Relaxed surfaces of Ba3AuI5 (P-6m2)

Miller indices refer to the conventional cell with roughly a = 15.5 Å, c = 5.2 Å. A slab's termination, or an adsorbate's site, needn't be the most stable one. Unless it was free, the lattice is the bulk crystal's, which may come from another functional.

A (10-10) slab (3 Au, 9 Ba and 15 I atoms), relaxed in r2SCAN+rVV10 with the first 12 atoms held:
27
Lattice="5.2314 0 0 0 15.3233 0 0 0 28.5869" pbc="T T F"
Au 0 0 12.194
I 2.616 3.03 12.393
I 2.616 12.293 12.393
I 2.616 7.662 13.356
Ba 2.616 0 14.142
Ba 0 4.925 14.176
Ba 0 10.399 14.176
Au 0 1.687 15.116
Au 0 13.636 15.116
I 0 7.662 16.289
I 2.616 4.337 16.646
I 2.616 10.987 16.646
I 2.616 4.241 8.16
I 2.616 11.082 8.16
I 2.616 0 9.134
Ba 0 2.438 9.831
Ba 2.616 7.662 9.756
Ba 0 12.885 9.831
I 0 5.725 10.828
I 0 9.599 10.828
I 2.616 0 17.583
Ba 0 2.39 18.302
Ba 0 12.933 18.302
Ba 2.616 7.662 18.678
I 0 5.498 19.888
I 0 9.825 19.888
I 0 0 20.69

A (11-20) slab (6 Au, 18 Ba and 30 I atoms), relaxed in r2SCAN+rVV10 with the first 36 atoms held:
54
Lattice="5.2314 0 0 0 26.5408 0 0 0 34.7976" pbc="T T F"
I 0 2.147 13.568
Ba 2.616 4.423 13.568
I 2.616 8.263 13.568
Au 0 11.322 13.568
Ba 2.616 13.27 13.568
I 2.616 16.769 13.568
I 0 19.815 13.568
Ba 2.616 22.117 13.568
I 2.616 25.755 13.568
Au 0 14.245 15.255
I 0 5.562 15.539
I 0 23.268 15.562
Ba 0 8.989 16.001
Ba 0 17.518 16.059
Ba 0 0.033 16.305
I 2.616 11.521 16.598
I 2.616 20.299 16.718
I 2.616 2.504 16.893
I 2.616 15.774 17.905
I 2.616 7.028 18.08
I 2.616 24.791 18.199
Ba 0 13.304 18.493
Ba 0 4.248 18.738
Ba 0 22.259 18.796
I 0 9.998 19.236
I 0 18.832 19.258
Au 0 0.974 19.542
Ba 2.616 0 21.23
I 2.616 3.499 21.23
I 0 6.545 21.23
Ba 2.616 8.847 21.23
I 2.616 12.484 21.23
I 0 15.418 21.23
Ba 2.616 17.694 21.23
I 2.616 21.533 21.23
Au 0 24.592 21.23
I 0 10.066 7.96
I 2.616 15.569 9.128
Ba 0 13.173 9.22
I 2.616 19.819 10.399
I 2.616 11.419 10.708
Ba 0 17.569 11.033
Ba 0 9.002 11.22
I 0 5.639 11.301
Au 0 14.453 12.177
Au 0 1.183 22.621
I 0 18.91 23.497
Ba 0 22.273 23.577
Ba 0 4.299 23.765
I 2.616 24.689 24.09
I 2.616 6.549 24.399
Ba 0 26.443 25.578
I 2.616 2.298 25.669
I 0 23.336 26.838

A (10-10) slab (3 Au, 9 Ba and 15 I atoms), relaxed in r2SCAN+rVV10 with the first 11 atoms held:
27
Lattice="5.2314 0 0 0 15.3233 0 0 0 28.8716" pbc="T T F"
I 2.616 4.337 12.153
I 2.616 10.987 12.153
I 2.616 0 13.148
Ba 0 2.491 13.898
Ba 0 12.832 13.898
Ba 2.616 7.662 14.073
I 0 5.69 15.211
I 0 9.633 15.211
I 0 0 16.194
I 2.616 3.15 16.678
I 2.616 12.173 16.678
I 2.616 3.131 8.018
I 2.616 12.192 8.018
I 2.616 7.662 8.599
Ba 0 4.935 9.55
Ba 0 10.389 9.55
Ba 2.616 0 9.676
Au 0 1.668 10.696
Au 0 13.655 10.696
I 0 7.662 11.715
I 2.616 7.662 17.743
Ba 0 5.209 18.535
Ba 0 10.114 18.535
Ba 2.616 0 18.617
I 0 2.092 19.999
I 0 13.232 19.999
Au 0 7.662 20.512

A (11-21) slab (9 Au, 27 Ba and 45 I atoms), relaxed in r2SCAN+rVV10 with the first 30 atoms held:
81
Lattice="16.1917 0 0 -5.5605 15.207 0 0 0 28.761" pbc="T T F"
I 10.828 3.75 12.22
I 3.556 8.834 12.22
Au -3.964 14.091 12.22
I 5.682 12.497 12.506
I 12.767 7.368 12.604
I 3.713 2.257 12.672
Au 9.034 14.623 13.172
I 7.054 4.379 13.345
I -0.175 9.456 13.332
Ba 11.531 0.748 13.625
Ba -3.203 11.107 13.592
Ba 3.993 5.77 13.764
Ba 0.845 1.209 14.381
I 14.169 3.214 14.381
Ba 9.786 6.278 14.381
I 6.805 8.362 14.381
Ba 2.535 11.347 14.381
I -0.611 13.547 14.381
Ba 8.274 11.893 14.997
Ba -0.613 6.538 15.136
Ba 6.351 1.612 15.169
I 10.631 9.496 15.416
I 3.38 14.542 15.429
Au 1.69 4.118 15.589
I -4.715 13.362 16.089
I 9.786 3.104 16.157
I 2.535 7.996 16.255
Au 3.287 1.301 16.541
I 12.518 6.168 16.541
I 5.246 11.252 16.541
I 2.031 6.116 7.614
I 11.063 4.964 8.412
I 4.152 10.196 8.356
I 1.942 0.064 8.503
I 5.651 1.787 8.637
I -1.655 6.954 8.675
Au 7.323 12.095 8.947
Ba 2.6 3.421 9.519
Ba 4.461 13.458 9.499
Ba 11.673 8.355 9.583
Ba 1.133 8.63 9.836
I 12.41 0.815 10.004
Ba 8.07 3.838 10.084
I -2.437 11.121 10.074
Ba 9.729 14.046 10.094
I 5.125 5.789 10.248
Ba 13.85 4.202 10.774
Ba 6.53 9.488 10.832
I 1.518 12.133 10.777
Ba -1.073 14.471 10.829
I 8.877 7.103 10.955
Au -0.047 1.832 11.171
I 8.302 0.631 11.633
I 9.832 10.92 11.68
I 0.849 5.586 11.899
I 5.462 4.666 16.763
I 7.385 14.936 16.762
I -1.79 9.739 16.899
Au 0.167 2.028 17.478
I 1.308 11.917 17.74
I 8.717 6.999 17.836
Ba 13.129 3.19 17.978
Ba -1.632 13.705 17.957
Ba 5.507 8.083 18.292
I -0.298 5.488 18.527
I 6.734 0.792 18.643
I 8.647 11.249 18.624
Ba 4.131 13.622 18.72
Ba 2.795 3.847 18.756
Ba 11.692 8.719 18.902
Ba 10.183 14.355 19.054
Ba 8.419 3.906 19.325
Ba 0.87 8.781 19.354
I -3.735 12.001 20.044
I 10.971 1.267 20.104
Au 3.258 6.737 20.106
I 2.414 0.757 20.276
Au 5.687 5.336 20.283
I 11.462 5.286 20.297
I 3.973 10.474 20.401
I -1.912 8.491 21.147

A (30-31) slab (12 Au, 36 Ba and 60 I atoms), relaxed in r2SCAN+rVV10 with the first 41 atoms held:
108
Lattice="15.3233 0 0 7.6617 20.5526 0 0 0 29.11" pbc="T T F"
Ba 10.153 17.81 12.632
Ba 20.494 17.81 12.632
Ba 4.925 3.973 12.791
Ba 10.399 3.973 12.791
Ba 12.89 10.754 12.874
Ba 17.757 10.754 12.874
I 4.337 0.381 12.989
I 10.987 0.381 12.989
I 3.03 7.122 13.119
I 12.293 7.122 13.119
I 10.812 14.017 13.066
I 19.835 14.017 13.066
Au 1.687 3.366 13.509
Au 13.636 3.366 13.509
I 5.668 10.102 13.644
I 9.655 10.102 13.644
I 13.352 16.962 13.635
I 17.295 16.962 13.635
I 7.662 20.291 13.748
I 7.662 6.5 13.854
I 15.323 13.22 14.008
I 7.662 2.608 14.405
I 7.662 16.327 14.385
Ba 15.323 5.992 14.454
Ba 7.662 12.843 14.454
Ba 15.323 19.694 14.454
Au 15.323 9.247 14.656
Ba 2.491 1.252 16.009
Ba 12.832 1.252 16.009
Ba 4.925 7.968 16.169
Ba 10.399 7.968 16.169
Ba 12.89 14.749 16.252
Ba 17.757 14.749 16.252
I 4.337 4.375 16.366
I 10.987 4.375 16.366
I 10.812 18.012 16.443
I 19.835 18.012 16.443
I 12.293 11.116 16.496
I 18.354 11.116 16.496
Au 13.636 7.36 16.887
Au 17.011 7.36 16.887
Au 15.323 0.196 8.174
I 12.053 16.882 9.609
I 18.594 16.882 9.609
Ba 4.628 0.016 9.671
Ba 10.695 0.016 9.671
I 3.011 3.117 9.76
I 12.312 3.117 9.76
I 4.315 9.773 9.809
I 11.008 9.773 9.809
Ba 10.338 13.895 9.764
Ba 20.308 13.895 9.764
Ba 12.849 6.697 9.878
Ba 17.798 6.697 9.878
I 5.721 5.943 9.989
I 9.603 5.943 9.989
I 13.458 12.876 10.03
I 17.189 12.876 10.03
Au 9.315 19.589 10.082
Au 21.331 19.589 10.082
I 7.662 16.158 10.177
I 7.662 2.251 10.26
I 15.323 9.062 10.622
I 7.662 12.055 10.637
I 15.323 19.003 10.65
Ba 15.323 1.711 10.952
Ba 7.662 8.578 11.083
Ba 15.323 15.59 11.096
Au 15.323 5.008 11.331
I 5.704 0.475 16.919
I 9.62 0.475 16.919
I 5.669 14.061 17.034
I 9.654 14.061 17.034
I 15.323 3.676 17.158
I 7.662 10.392 17.367
I 15.323 17.261 17.369
I 7.662 6.307 17.603
Au 15.323 13.171 17.619
I 7.662 20.097 17.627
Ba 15.323 9.922 17.973
Ba 7.662 16.716 18.241
Ba 7.662 2.953 18.406
Ba 12.549 18.818 19.342
Ba 18.098 18.818 19.342
Ba 2.423 5.199 19.372
Ba 12.9 5.199 19.372
I 3.031 1.512 19.548
I 12.293 1.512 19.548
I 4.421 8.332 19.624
I 10.902 8.332 19.624
Ba 5.128 11.838 19.618
Ba 10.195 11.838 19.618
I 12.425 15.222 19.788
I 18.222 15.222 19.788
Au 13.386 11.182 20.344
Au 17.26 11.182 20.344
I 15.323 7.522 20.405
I 7.662 14.134 20.6
Ba 15.323 13.626 20.703
I 15.323 20.467 20.653
Ba 15.323 0.421 20.848
I 5.55 4.449 20.834
I 9.773 4.449 20.834
Ba 7.662 7.183 20.787
I 9.666 18.128 20.951
I 20.981 18.128 20.951
I 15.323 3.751 21.581
I 7.662 10.404 21.778

A (20-21) slab (9 Au, 27 Ba and 45 I atoms), relaxed in r2SCAN+rVV10 with the first 32 atoms held:
81
Lattice="15.3233 0 0 7.6617 16.8989 0 0 0 29.0885" pbc="T T F"
I 10.692 16.653 12.376
I 19.955 16.653 12.376
I 15.323 11.974 12.734
Ba 2.433 3.362 12.862
Ba 12.89 3.362 12.862
I 15.323 15.897 12.972
I 5.668 2.57 13.487
I 9.655 2.57 13.487
Ba 7.662 15.279 13.459
I 4.512 6.521 13.702
I 10.812 6.521 13.702
Ba 5.17 10.324 14.035
Ba 10.153 10.324 14.035
Au 15.323 1.53 14.307
I 15.323 5.552 14.467
Ba 7.662 5.093 14.828
I 13.352 9.293 14.848
I 17.295 9.293 14.848
I 11.998 13.313 15.009
I 18.648 13.313 15.009
I 7.662 8.52 15.457
Ba 12.586 16.873 15.534
Ba 18.06 16.873 15.534
I 7.662 12.532 15.625
Au 9.349 16.134 16.116
Au 21.298 16.134 16.116
Ba 15.323 11.806 16.198
I 3.03 2.993 16.484
I 12.293 2.993 16.484
I 15.323 15.213 16.843
Ba 12.89 6.601 16.97
Ba 17.757 6.601 16.97
Au 6.244 8.83 7.928
Au 9.076 8.827 7.928
I 10.435 13.416 8.33
I 20.213 13.417 8.33
Ba 7.662 11.47 9.15
I 13.39 15.922 9.126
I 17.257 15.922 9.127
Ba 10.106 16.8 9.091
Ba 20.541 16.8 9.091
I 4.311 2.858 9.689
I 11.012 2.858 9.689
Ba 5.052 7.152 10.166
Ba 10.272 7.151 10.166
Au 7.662 14.851 10.24
I 15.322 2.108 10.421
Ba 7.662 1.561 10.611
I 13.42 6.011 10.574
I 17.227 6.011 10.575
I 12.044 10.071 11.028
I 18.601 10.071 11.028
I 7.661 5.087 11.056
Ba 12.337 13.547 11.386
Ba 18.309 13.546 11.386
I 7.662 9.159 11.715
Au 6.186 12.795 11.94
Au 9.138 12.795 11.939
Ba 15.324 8.493 12.059
I 7.662 2.233 17.13
Ba 15.323 1.643 17.508
I 4.676 9.904 17.689
I 10.648 9.904 17.69
I 5.617 5.862 17.823
I 9.707 5.863 17.824
Ba 10.059 13.505 18.101
Ba 20.588 13.506 18.101
Au 15.323 4.812 18.415
I 15.324 8.56 18.438
Ba 7.662 8.605 18.834
I 12.07 16.625 19.089
I 18.577 16.625 19.089
I 13.214 12.537 19.259
I 17.433 12.536 19.258
Ba 5.412 2.975 19.576
Ba 9.911 2.975 19.576
I 7.663 15.759 19.55
I 7.661 11.789 20.098
Ba 15.324 15.009 20.1
I 7.662 5.161 21.162
I 7.662 1.204 21.577
